Relaxed surfaces of TaZr3N4 (Pm-3m)

Miller indices refer to the conventional cell with roughly a = 4.5 Å. A slab's termination, or an adsorbate's site, needn't be the most stable one. Unless it was free, the lattice is the bulk crystal's, which may come from another functional.

A (100) slab (12 N, 3 Ta and 9 Zr atoms), relaxed in r2SCAN+rVV10 with the first 8 atoms held:
24
Lattice="4.5257 0 0 0 4.5257 0 0 0 26.3142" pbc="T T F"
Ta 0 0 12.026
N 2.263 0 12.026
N 0 2.263 12.026
Zr 2.263 2.263 12.026
N 0 0 14.289
Zr 2.263 0 14.289
Zr 0 2.263 14.289
N 2.263 2.263 14.289
N 2.263 0 7.401
N 0 2.263 7.401
Zr 2.263 2.263 7.567
Ta 0 0 7.721
N 2.263 2.263 9.744
N 0 0 9.814
Zr 2.263 0 9.761
Zr 0 2.263 9.761
Ta 0 0 16.542
Zr 2.263 2.263 16.546
N 2.263 0 16.562
N 0 2.263 16.562
Zr 2.263 0 18.711
Zr 0 2.263 18.711
N 0 0 18.85
N 2.263 2.263 18.901

A (110) slab (16 N, 4 Ta and 12 Zr atoms), relaxed in r2SCAN+rVV10:
32
Lattice="4.5257 0 0 0 6.4003 0 0 0 27.8006" pbc="T T F"
N 0 4.694 7.601
Zr 2.263 4.742 7.699
N 2.263 6.35 9.045
Zr 0 0.02 9.087
N 2.263 3.25 9.081
Ta 0 3.334 9.209
Zr 2.263 1.609 10.564
N 0 1.569 10.749
N 0 4.869 10.679
Zr 2.263 4.803 10.783
N 2.263 0.068 12.279
Zr 0 3.199 12.29
N 2.263 3.166 12.305
Ta 0 6.335 12.309
N 0 1.566 13.841
Zr 2.263 1.628 13.902
Zr 2.263 4.829 13.899
N 0 4.767 13.96
Ta 0 3.134 15.491
N 2.263 3.268 15.522
Zr 0 6.4 15.511
N 2.263 6.366 15.496
Zr 2.263 1.603 17.018
N 0 1.669 17.122
N 0 4.769 17.052
Zr 2.263 4.81 17.236
Ta 0 0.134 18.591
N 2.263 0.05 18.72
Zr 0 3.22 18.714
N 2.263 3.15 18.756
Zr 2.263 1.542 20.101
N 0 1.494 20.2

A (310) slab (32 N, 8 Ta and 24 Zr atoms), relaxed in r2SCAN+rVV10 with the first 24 atoms held:
64
Lattice="4.5257 0 0 0 14.3115 0 0 0 25.7336" pbc="T T F"
N 0 3.578 11.078
Zr 2.263 3.578 11.078
N 0 10.734 11.078
Zr 2.263 10.734 11.078
Ta 0 1.431 11.793
N 2.263 1.431 11.793
Zr 0 8.587 11.793
N 2.263 8.587 11.793
N 0 6.44 12.509
Zr 2.263 6.44 12.509
N 0 13.596 12.509
Zr 2.263 13.596 12.509
Zr 0 4.293 13.225
N 2.263 4.293 13.225
Ta 0 11.449 13.225
N 2.263 11.449 13.225
N 0 2.147 13.94
Zr 2.263 2.147 13.94
N 0 9.302 13.94
Zr 2.263 9.302 13.94
Zr 0 0 14.656
N 2.263 0 14.656
Ta 0 7.156 14.656
N 2.263 7.156 14.656
N 2.263 7.069 7.515
Zr 0 7.081 7.628
N 2.263 14.169 7.585
Ta 0 14.064 7.827
N 0 12.022 8.048
N 0 5.039 8.124
Zr 2.263 5.043 8.323
Zr 2.263 12.121 8.291
N 2.263 2.91 8.902
N 2.263 10.023 8.92
Zr 0 3.003 9
Ta 0 10.18 9.054
N 0 0.776 9.618
Zr 2.263 0.826 9.551
N 0 7.921 9.593
Zr 2.263 7.959 9.554
Ta 0 5.752 10.356
N 2.263 5.762 10.35
Zr 0 12.884 10.364
N 2.263 12.901 10.366
Zr 2.263 4.991 15.323
N 0 12.085 15.295
Zr 2.263 12.136 15.335
N 0 4.929 15.365
N 2.263 2.848 16.121
Ta 0 2.646 16.232
Zr 0 9.874 16.17
N 2.263 9.986 16.188
Zr 2.263 0.613 16.731
Zr 2.263 7.748 16.717
N 0 0.691 16.9
N 0 7.839 16.868
Ta 0 12.874 17.217
Zr 0 5.696 17.357
N 2.263 5.675 17.582
N 2.263 12.9 17.581
N 0 3.603 18.149
Zr 2.263 3.649 18.086
Zr 2.263 10.945 18.129
N 0 11 18.196

A (210) slab (24 N, 6 Ta and 18 Zr atoms), relaxed in r2SCAN+rVV10 with the first 16 atoms held:
48
Lattice="4.5257 0 0 0 10.1197 0 0 0 26.1317" pbc="T T F"
Ta 0 2.024 11.548
N 2.263 2.024 11.548
N 0 7.084 11.548
Zr 2.263 7.084 11.548
N 0 0 12.56
Zr 2.263 0 12.56
Zr 0 5.06 12.56
N 2.263 5.06 12.56
N 0 3.036 13.572
Zr 2.263 3.036 13.572
Ta 0 8.096 13.572
N 2.263 8.096 13.572
Zr 0 1.012 14.584
N 2.263 1.012 14.584
N 0 6.072 14.584
Zr 2.263 6.072 14.584
N 0 5.089 7.57
N 2.263 10.089 7.612
Zr 2.263 5.067 7.653
Ta 0 10.065 7.878
N 0 8.098 8.372
N 2.263 3.171 8.478
Zr 0 3.176 8.577
Zr 2.263 8.182 8.573
Zr 2.263 1.172 9.437
Ta 0 6.299 9.362
N 2.263 6.062 9.531
N 0 1.074 9.563
N 0 4.091 10.515
N 2.263 9.139 10.53
Zr 2.263 4.068 10.594
Zr 0 9.104 10.567
Ta 0 4.055 15.531
Zr 2.263 9.068 15.547
N 2.263 4.001 15.637
N 0 9.071 15.592
N 0 2.066 16.592
Zr 2.263 1.896 16.704
Zr 0 6.972 16.679
N 2.263 7.089 16.671
Zr 2.263 4.959 17.546
Ta 0 10.008 17.468
N 0 4.951 17.621
N 2.263 10.04 17.621
Zr 0 3.027 18.488
Zr 2.263 8.226 18.52
N 2.263 3.088 18.609
N 0 8.28 18.612

A (311) slab (32 N, 8 Ta and 24 Zr atoms), relaxed in r2SCAN+rVV10 with the first 24 atoms held:
64
Lattice="6.4003 0 0 3.2001 10.6137 0 0 0 26.5986" pbc="T T F"
N 1.6 0.482 11.594
N 4.8 0.482 11.594
N 3.2 5.789 11.594
N 6.4 5.789 11.594
Zr 1.6 4.342 12.276
Zr 4.8 4.342 12.276
Zr 3.2 9.649 12.276
Ta 6.4 9.649 12.276
N 3.2 2.895 12.958
N 6.4 2.895 12.958
N 4.8 8.201 12.958
N 8 8.201 12.958
Zr 1.6 1.447 13.64
Zr 4.8 1.447 13.64
Ta 3.2 6.754 13.64
Zr 6.4 6.754 13.64
N 0 0 14.323
N 3.2 0 14.323
N 1.6 5.307 14.323
N 4.8 5.307 14.323
Zr 3.2 3.86 15.005
Ta 6.4 3.86 15.005
Zr 4.8 9.166 15.005
Zr 8 9.166 15.005
N 4.896 8.779 7.753
N 7.904 8.779 7.753
Zr 3.2 7.659 8.246
Ta 6.4 7.749 8.429
N 4.756 6.136 8.885
N 8.045 6.136 8.885
N 3.2 0.849 9.05
N 6.4 0.956 9.155
Zr 4.803 10.25 9.307
Zr 7.998 10.25 9.307
Zr 6.4 4.818 9.645
Ta 3.2 4.832 9.772
N 1.595 3.382 10.183
N 4.805 3.382 10.183
N 3.2 8.68 10.163
N 6.4 8.723 10.216
Zr 3.2 1.966 10.794
Ta 6.4 2.047 10.765
Zr 4.797 7.231 10.966
Zr 8.003 7.231 10.966
N 3.2 7.644 15.603
N 1.625 2.384 15.7
N 4.775 2.384 15.7
N 6.4 7.687 15.703
Ta 3.2 0.868 16.412
Zr 6.4 0.93 16.371
Zr 4.785 6.189 16.441
Zr 8.015 6.189 16.441
N 4.872 10.123 17.045
N 7.928 10.123 17.045
N 3.2 4.777 17.121
N 6.4 4.821 17.124
Ta 3.2 8.825 17.467
Zr 1.579 3.316 17.64
Zr 4.821 3.316 17.64
Zr 6.4 8.673 17.727
N 3.2 1.9 18.385
N 6.4 1.965 18.537
Zr 1.592 0.503 18.968
Zr 4.808 0.503 18.968

A (311) slab (32 N, 8 Ta and 24 Zr atoms), relaxed in r2SCAN+rVV10 with the first 20 atoms held:
64
Lattice="6.4003 0 0 3.2001 10.6137 0 0 0 25.9164" pbc="T T F"
N 3.2 2.895 11.594
N 6.4 2.895 11.594
N 4.8 8.201 11.594
N 8 8.201 11.594
Zr 1.6 1.447 12.276
Zr 4.8 1.447 12.276
Ta 3.2 6.754 12.276
Zr 6.4 6.754 12.276
N 0 0 12.958
N 3.2 0 12.958
N 1.6 5.307 12.958
N 4.8 5.307 12.958
Zr 3.2 3.86 13.64
Ta 6.4 3.86 13.64
Zr 4.8 9.166 13.64
Zr 8 9.166 13.64
N 1.6 2.412 14.323
N 4.8 2.412 14.323
N 3.2 7.719 14.323
N 6.4 7.719 14.323
N 8.141 5.961 7.736
N 6.386 0.885 7.759
Zr 6.448 4.828 8.235
Zr 4.775 10.175 8.297
Zr 8.018 10.159 8.301
Ta 3.13 4.811 8.532
N 6.4 8.68 8.737
N 1.519 3.331 8.822
N 4.816 3.358 8.832
N 3.215 8.748 8.847
Ta 6.366 2.014 9.346
Zr 7.99 7.314 9.427
Zr 3.197 1.999 9.572
Zr 4.84 7.366 9.556
N 1.566 0.501 10.209
N 4.827 0.519 10.2
N 6.416 5.8 10.167
N 3.214 5.871 10.284
Zr 1.605 4.347 10.929
Zr 4.809 4.351 10.938
Ta 6.413 9.642 10.864
Zr 3.193 9.657 10.954
Ta 3.212 0.983 15.019
Zr 6.393 0.963 14.97
Zr 4.799 6.272 14.984
Zr 8.006 6.274 14.983
N 3.214 4.821 15.745
N 6.41 4.768 15.655
N 4.795 10.106 15.712
N 7.993 10.098 15.714
Ta 3.176 8.515 16.346
Zr 1.615 3.264 16.359
Zr 4.812 3.31 16.496
Zr 6.402 8.653 16.487
N 3.207 1.922 17.117
N 6.413 1.888 17.071
N 8.025 7.24 17.071
N 4.698 7.29 17.104
Ta 6.329 5.82 17.406
Zr 1.652 0.433 17.629
Zr 4.752 0.43 17.632
Zr 3.244 5.787 17.688
N 4.937 4.652 18.183
N 6.401 9.835 18.229
